Relaxed structures from a DFT study of the gas-phase ligand exchange WCl5 + Si2H6 → WHCl4 + SiH3SiH2Cl

They can include metastable forms and fragments. Learned potentials proposed many of the starting structures.

The products' complex (5 Cl, 6 H, 2 Si and 1 W atoms, doublet), relaxed in ωB97X-D3(BJ):
14
pbc="F F F"
W 0.83 -1.118 -1.682
Cl -0.175 0.841 -2.333
Cl 1.869 0.243 0.389
Cl 0.99 -3.014 -0.414
Cl -0.135 -2.242 -3.363
Cl 2.974 -0.755 -2.292
Si 0.265 0.261 1.762
H 0.872 0.902 2.953
H -0.269 -0.824 -0.438
H -0.035 -1.157 2.05
Si -1.517 1.514 0.935
H -2.347 0.731 -0.007
H -0.994 2.751 0.308
H -2.326 1.868 2.134
